Relaxed surfaces of Rb2NaScF6 (Fm-3m)

Miller indices refer to the conventional cell with roughly a = 8.7 Å. A slab's termination, or an adsorbate's site, needn't be the most stable one. Unless it was free, the lattice is the bulk crystal's, which may come from another functional.

A (100) slab (18 F, 3 Na, 6 Rb and 3 Sc atoms), relaxed in r2SCAN:
30
Lattice="6.0594 0 0 0 6.0594 0 0 0 28.7539" pbc="T T F"
F 3.03 3.03 8.019
Rb 3.03 0 8.154
Sc 3.03 3.03 9.996
F 1.638 1.542 10.055
F 4.421 1.542 10.055
F 1.638 4.517 10.055
F 4.421 4.517 10.055
Na 0 0 10.21
F 3.03 3.03 12.043
Rb 3.03 0 12.246
Rb 0 3.03 12.166
F 0 0 12.369
Sc 0 0 14.377
F 1.426 1.426 14.377
F 4.634 1.426 14.377
Na 3.03 3.03 14.377
F 1.426 4.634 14.377
F 4.634 4.634 14.377
F 0 0 16.385
Rb 3.03 0 16.508
Rb 0 3.03 16.588
F 3.03 3.03 16.711
Na 0 0 18.544
F 1.638 1.542 18.699
F 4.421 1.542 18.699
F 1.638 4.517 18.699
F 4.421 4.517 18.699
Sc 3.03 3.03 18.758
Rb 3.03 0 20.6
F 3.03 3.03 20.735

A (100) slab (18 F, 3 Na, 6 Rb and 3 Sc atoms), relaxed in r2SCAN with the first 10 atoms held:
30
Lattice="6.0594 0 0 0 6.0594 0 0 0 26.7373" pbc="T T F"
Sc 0 0 12.235
F 1.426 1.426 12.235
F 4.633 1.426 12.235
Na 3.03 3.03 12.235
F 1.426 4.633 12.235
F 4.633 4.633 12.235
F 0 0 14.251
Rb 3.03 0 14.377
Rb 0 3.03 14.377
F 3.03 3.03 14.503
Na 0 0 7.921
F 1.63 1.63 7.956
F 4.429 1.63 7.956
F 1.63 4.429 7.956
F 4.429 4.429 7.956
Sc 3.03 3.03 8.075
Rb 3.03 0 10.046
Rb 0 3.03 10.046
F 3.03 3.03 10.018
F 0 0 10.209
F 1.606 1.606 16.518
F 4.453 1.606 16.518
Sc 3.03 3.03 16.518
F 1.606 4.453 16.518
F 4.453 4.453 16.518
Na 0 0 16.596
F 3.03 3.03 18.539
Rb 3.03 0 18.569
Rb 0 3.03 18.569
F 0 0 18.822

A (110) slab (24 F, 4 Na, 8 Rb and 4 Sc atoms), relaxed in r2SCAN:
40
Lattice="6.0594 0 0 0 8.5693 0 0 0 27.841" pbc="T T F"
F 1.507 0 8.127
F 4.553 0 8.127
Sc 3.03 0 9.327
Rb 0 1.918 9.417
F 3.03 2.062 9.442
F 3.03 6.507 9.442
Rb 0 6.652 9.417
Na 3.03 4.285 9.516
F 1.637 0 10.882
F 4.423 0 10.882
F 1.371 4.285 10.875
F 4.688 4.285 10.875
Rb 3.03 2.082 12.405
F 0 2.27 12.388
Sc 0 4.285 12.358
F 0 6.299 12.388
Rb 3.03 6.487 12.405
Na 0 0 12.453
F 1.446 4.285 13.756
F 4.614 4.285 13.756
F 1.584 0 14.085
F 4.475 0 14.085
Rb 0 2.203 15.436
Na 3.03 4.285 15.388
Rb 0 6.367 15.436
Sc 3.03 0 15.483
F 3.03 2.014 15.453
F 3.03 6.555 15.453
F 1.659 0 16.966
F 4.401 0 16.966
F 1.393 4.285 16.959
F 4.666 4.285 16.959
Na 0 0 18.325
F 0 2.222 18.399
Rb 3.03 2.367 18.424
Rb 3.03 6.202 18.424
F 0 6.347 18.399
Sc 0 4.285 18.514
F 1.523 4.285 19.714
F 4.536 4.285 19.714

A (111) slab (36 F, 6 Na, 12 Rb and 6 Sc atoms), relaxed in r2SCAN:
60
Lattice="6.0594 0 0 0 10.4952 0 0 0 30.7424" pbc="T T F"
Na 0 10.478 8.194
F 1.614 0.902 9.14
F 4.445 0.902 9.14
F 3.03 3.4 9.287
Rb 0 3.689 9.294
F 0 8.672 9.254
F 1.438 6.203 9.36
F 4.622 6.203 9.36
Rb 3.03 8.548 9.41
Sc 3.03 1.748 10.328
Sc 0 7.001 10.436
F 3.03 0.07 11.496
F 1.584 2.513 11.531
F 4.475 2.513 11.531
Rb 3.03 5.223 11.574
F 0 5.363 11.632
F 1.413 7.87 11.624
F 4.646 7.87 11.624
Rb 0 0.004 11.729
Na 0 3.489 12.898
Na 3.03 8.753 12.93
Rb 3.03 1.762 14.099
Rb 0 6.984 14.133
F 0 1.648 14.208
F 1.606 4.416 14.204
F 4.454 4.416 14.204
F 3.03 6.902 14.221
F 1.429 9.687 14.206
F 4.631 9.687 14.206
Sc 0 0 15.371
Sc 3.03 5.248 15.371
F 1.429 0.808 16.537
F 4.631 0.808 16.537
F 3.03 3.594 16.522
F 1.606 6.079 16.538
F 4.454 6.079 16.538
F 0 8.847 16.535
Rb 0 3.511 16.61
Rb 3.03 8.733 16.644
Na 3.03 1.742 17.813
Na 0 7.006 17.844
Rb 0 10.491 19.013
F 1.413 2.625 19.118
F 4.646 2.625 19.118
F 0 5.132 19.111
Rb 3.03 5.272 19.168
F 1.584 7.982 19.212
F 4.475 7.982 19.212
F 3.03 10.425 19.246
Sc 0 3.494 20.306
Sc 3.03 8.747 20.414
Rb 3.03 1.947 21.333
F 1.438 4.292 21.383
F 4.622 4.292 21.383
Rb 0 6.806 21.449
F 0 1.823 21.488
F 3.03 7.096 21.455
F 1.614 9.593 21.603
F 4.445 9.593 21.603
Na 0 0.018 22.548

A (210) slab (36 F, 6 Na, 12 Rb and 6 Sc atoms), relaxed in r2SCAN with the first 29 atoms held:
60
Lattice="8.5693 0 0 -4.2846 9.5807 0 0 0 28.1863" pbc="T T F"
F -2.268 5.748 11.67
Na 0 5.748 11.67
F 2.268 5.748 11.67
Sc 4.285 5.748 11.67
F 4.285 0.902 11.782
Rb 2.142 2.874 12.628
Rb 6.427 2.874 12.628
F 4.285 7.552 12.572
F 0 7.777 12.684
F 4.285 4.847 13.474
Na 0 0 13.586
F 2.268 0 13.586
Sc 4.285 0 13.586
F 6.301 0 13.586
F 0 4.734 13.698
F 4.285 1.804 14.488
Rb -2.142 6.707 14.544
Rb 2.142 6.707 14.544
F 0 2.029 14.6
F 0 8.679 15.39
Sc 0 3.832 15.502
F 2.017 3.832 15.502
Na 4.285 3.832 15.502
F 6.553 3.832 15.502
F 4.285 8.566 15.615
F 0 5.636 16.404
Rb 2.142 0.958 16.46
Rb 6.427 0.958 16.46
F 4.285 5.861 16.516
F 0 3.129 8.1
F 0 0.095 8.979
Rb -1.92 4.936 8.986
Rb 1.92 4.936 8.986
Sc 0 1.915 9.677
F 2.065 1.974 9.749
F 6.504 1.974 9.749
F 0 6.779 9.653
F 4.285 6.566 9.846
Na 4.285 1.969 9.9
F 0 3.698 10.748
F 4.285 3.959 10.717
Rb -2.204 8.577 10.654
Rb 2.204 8.577 10.654
F 0 1.062 11.549
F 0 3.026 17.38
F -2.247 7.597 17.353
F 2.247 7.597 17.353
Na 0 7.769 17.37
F 4.285 2.831 17.476
Sc 4.285 7.686 17.463
F 4.285 9.547 18.153
Rb 2.313 4.858 18.361
Rb 6.256 4.858 18.361
F 4.285 0.14 18.487
F 4.285 6.656 19.129
Na 0 1.766 19.242
Sc 4.285 1.979 19.229
F 2.276 1.984 19.327
F 6.293 1.984 19.327
F 4.285 3.649 20.194
